Relaxed surfaces of BaWTeO5F2 (P21/c)

Miller indices refer to the conventional cell with roughly a = 5.4 Å, b = 10.0 Å, c = 12.3 Å, beta = 115.4°. A slab's termination, or an adsorbate's site, needn't be the most stable one. Unless it was free, the lattice is the bulk crystal's, which may come from another functional.

A (100) slab with H added as an adsorbate (8 Ba, 16 F, 1 H, 40 O, 8 Te and 8 W atoms, net moment 1 μB), relaxed in r2SCAN with the first 26 atoms held:
81
Lattice="9.9676 0 0 0 12.3296 0 0 0 25.739" pbc="T T F"
F 1.826 3.84 6.7
F 3.144 10.003 6.698
Ba 0.664 1.478 7.45
Ba 4.313 7.642 7.446
O 3.244 0.108 7.978
O 8.077 0.485 7.959
O 5.153 2.02 8.028
O 1.727 6.272 7.98
O 6.868 6.656 7.956
O 9.791 8.188 8.03
O 4.046 4.908 8.124
O 0.929 11.071 8.13
W 2.326 4.598 8.515
W 2.65 10.761 8.513
F 0.35 3.899 8.705
F 4.628 10.063 8.698
O 2.563 2.603 8.797
Te 6.074 3.662 8.791
O 2.416 8.765 8.797
Te 8.871 9.828 8.795
Te 3.974 1.492 9.429
Te 1.003 7.656 9.43
O 7.511 2.618 9.579
O 7.434 8.785 9.586
F 9.806 1.245 9.839
F 5.136 7.407 9.836
W 7.735 0.656 9.672
W 7.22 6.822 9.666
O 6.051 0.186 9.902
O 8.904 6.351 9.891
O 4.887 3.173 10.222
O 2.265 4.921 10.241
O 6.518 5.137 10.167
O 0.089 9.329 10.231
O 2.716 11.082 10.238
O 8.438 11.298 10.173
Ba 9.463 3.785 11.242
Ba 5.464 9.921 11.247
F 1.822 1.826 11.528
F 8.086 1.114 11.622
F 6.858 7.277 11.612
F 3.123 8.064 11.643
Ba 4.519 5.467 11.989
Ba 0.443 11.548 12.031
O 7.282 4.248 13.033
O 3.875 2.883 13.089
O 1.406 4.033 13.148
O 9.86 6.03 13.069
O 3.476 10.183 13.103
O 7.66 10.415 13.075
O 5.09 12.162 13.059
F 0.188 1.735 13.448
W 2.261 2.314 13.402
F 4.83 7.917 13.436
O 1.072 8.99 13.356
O 2.432 0.332 13.635
W 2.746 8.494 13.594
O 2.524 6.542 13.655
Te 5.978 1.519 13.84
Te 8.969 7.674 13.865
O 7.347 0.415 14.525
F 5.329 5.251 14.54
Te 1.105 5.487 14.493
O 7.541 6.566 14.489
Te 3.854 11.66 14.454
F 9.581 11.445 14.583
W 7.315 4.581 14.757
W 7.614 10.727 14.804
O 4.682 1.091 15.181
O 9.029 4.268 15.177
O 5.9 10.427 15.214
O 6.702 2.904 15.287
O 0.172 7.167 15.26
O 3.083 8.664 15.306
O 8.2 9.065 15.342
O 1.976 2.48 15.368
Ba 9.281 1.533 15.808
H 2.758 2.119 15.812
Ba 5.645 7.696 15.828
F 6.78 5.323 16.573
F 8.13 11.524 16.601

A (100) slab with H added as an adsorbate (8 Ba, 16 F, 1 H, 40 O, 8 Te and 8 W atoms, net moment 1 μB), relaxed in r2SCAN with the first 26 atoms held:
81
Lattice="9.9676 0 0 0 12.3296 0 0 0 25.739" pbc="T T F"
F 1.826 3.84 6.7
F 3.144 10.003 6.698
Ba 0.664 1.478 7.45
Ba 4.313 7.642 7.446
O 3.244 0.108 7.978
O 8.077 0.485 7.959
O 5.153 2.02 8.028
O 1.727 6.272 7.98
O 6.868 6.656 7.956
O 9.791 8.188 8.03
O 4.046 4.908 8.124
O 0.929 11.071 8.13
W 2.326 4.598 8.515
W 2.65 10.761 8.513
F 0.35 3.899 8.705
F 4.628 10.063 8.698
O 2.563 2.603 8.797
Te 6.074 3.662 8.791
O 2.416 8.765 8.797
Te 8.871 9.828 8.795
Te 3.974 1.492 9.429
Te 1.003 7.656 9.43
O 7.511 2.618 9.579
O 7.434 8.785 9.586
F 9.806 1.245 9.839
F 5.136 7.407 9.836
W 7.726 0.649 9.671
W 7.215 6.817 9.667
O 6.042 0.175 9.892
O 8.895 6.342 9.893
O 4.886 3.162 10.228
O 2.265 4.924 10.24
O 6.491 5.142 10.166
O 0.091 9.331 10.229
O 2.72 11.084 10.239
O 8.445 11.304 10.175
Ba 9.507 3.701 11.245
Ba 5.45 9.917 11.226
F 8.079 1.124 11.603
F 6.875 7.29 11.616
F 3.07 8.071 11.604
F 1.862 1.984 11.656
Ba 4.468 5.403 12.003
Ba 0.503 11.586 12.033
O 7.191 4.242 12.99
O 9.832 6.013 12.984
O 7.783 10.364 13
O 5.043 12.212 13.01
O 1.461 4.042 13.133
O 3.496 10.172 13.102
O 1.043 9.008 13.3
F 0.126 1.762 13.411
O 3.874 2.855 13.449
F 4.774 7.87 13.386
W 2.204 2.275 13.647
O 2.474 6.548 13.623
W 2.715 8.515 13.552
O 2.459 0.423 13.677
Te 8.917 7.616 13.726
Te 5.871 1.587 13.78
O 7.388 0.521 14.334
Te 1.078 5.475 14.437
O 7.47 6.579 14.367
Te 4.028 11.567 14.542
F 5.285 5.275 14.554
W 7.583 10.936 14.637
F 9.605 11.495 14.589
W 7.26 4.589 14.71
O 5.752 10.466 15.014
O 8.99 4.292 15.085
O 0.08 7.189 15.179
O 4.838 0.957 15.253
O 1.793 2.514 15.34
O 6.649 2.939 15.269
O 3.031 8.656 15.275
O 8.043 9.054 15.426
Ba 9.236 1.597 15.802
Ba 5.575 7.7 15.777
H 8.801 9.069 16.026
F 6.817 5.39 16.527
F 8.017 11.548 16.525

A (100) slab (8 Ba, 16 F, 40 O, 8 Te and 8 W atoms), relaxed in r2SCAN with the first 26 atoms held:
80
Lattice="9.9676 0 0 0 12.3296 0 0 0 25.739" pbc="T T F"
F 1.826 3.84 6.7
F 3.144 10.003 6.698
Ba 0.664 1.478 7.45
Ba 4.313 7.642 7.446
O 3.244 0.108 7.978
O 8.077 0.485 7.959
O 5.153 2.02 8.028
O 1.727 6.272 7.98
O 6.868 6.656 7.956
O 9.791 8.188 8.03
O 4.046 4.908 8.124
O 0.929 11.071 8.13
W 2.326 4.598 8.515
W 2.65 10.761 8.513
F 0.35 3.899 8.705
F 4.628 10.063 8.698
O 2.563 2.603 8.797
Te 6.074 3.662 8.791
O 2.416 8.765 8.797
Te 8.871 9.828 8.795
Te 3.974 1.492 9.429
Te 1.003 7.656 9.43
O 7.511 2.618 9.579
O 7.434 8.785 9.586
F 9.806 1.245 9.839
F 5.136 7.407 9.836
W 7.728 0.652 9.67
W 7.216 6.819 9.668
O 6.045 0.18 9.894
O 8.898 6.346 9.893
O 4.886 3.166 10.226
O 2.267 4.924 10.239
O 6.504 5.137 10.166
O 0.091 9.331 10.229
O 2.717 11.086 10.238
O 8.442 11.302 10.171
Ba 9.478 3.748 11.239
Ba 5.457 9.912 11.239
F 8.083 1.118 11.613
F 1.876 1.884 11.635
F 6.856 7.276 11.612
F 3.103 8.059 11.635
Ba 4.503 5.425 12.007
Ba 0.479 11.588 12.008
O 7.245 4.251 13.012
O 9.868 6.003 13.019
O 7.69 10.415 13.014
O 5.075 12.169 13.026
O 1.52 4.033 13.073
O 3.453 10.2 13.08
O 3.916 2.825 13.348
F 0.153 1.766 13.412
F 4.823 7.929 13.414
O 1.06 8.99 13.355
W 2.233 2.356 13.576
W 2.743 8.518 13.579
O 2.445 0.388 13.671
O 2.527 6.553 13.658
Te 5.987 1.518 13.827
Te 8.957 7.682 13.821
Te 1.09 5.509 14.45
O 7.396 0.405 14.462
F 5.33 5.277 14.546
O 7.549 6.569 14.458
F 9.613 11.441 14.54
Te 3.883 11.675 14.456
W 7.308 4.578 14.737
W 7.635 10.74 14.739
O 9.027 4.263 15.126
O 5.919 10.426 15.136
O 4.801 0.987 15.223
O 0.173 7.148 15.217
O 1.888 2.526 15.287
O 6.71 2.9 15.272
O 3.09 8.681 15.291
O 8.241 9.064 15.268
Ba 9.3 1.529 15.801
Ba 5.645 7.694 15.804
F 6.807 5.331 16.552
F 8.144 11.494 16.552
